Relaxed point defects in TbGaBNi3 (P6/mmm)

Each is one defect in a periodic cell, named by the atoms that it adds and removes. Nearby atoms may have rearranged, and its site needn't be the most stable one. Unless it was free, the lattice is the bulk crystal's, which may come from another functional.

One interstitial C atom (B2CGa2Ni6Tb2), relaxed in r2SCAN with the lattice free:
13
Lattice="-2.5366 -4.6895 0 -5.0729 0.0001 0 0 0 -6.8649" pbc="T T T"
Ni -2.537 -0.042 -5.319
Ni -6.342 -2.387 -4.82
Ni -3.805 -2.387 -4.82
B -5.074 -3.228 -3.435
B -2.537 -1.546 -3.435
Tb -5.074 -0.042 -3.435
C -2.537 -0.042 -3.435
Ni -6.342 -2.387 -2.049
Ni -3.805 -2.387 -2.049
Ni -2.537 -0.042 -1.55
Ga -5.074 -2.955 -0.002
Ga -2.537 -1.819 -0.002
Tb -5.074 -0.042 -0.002
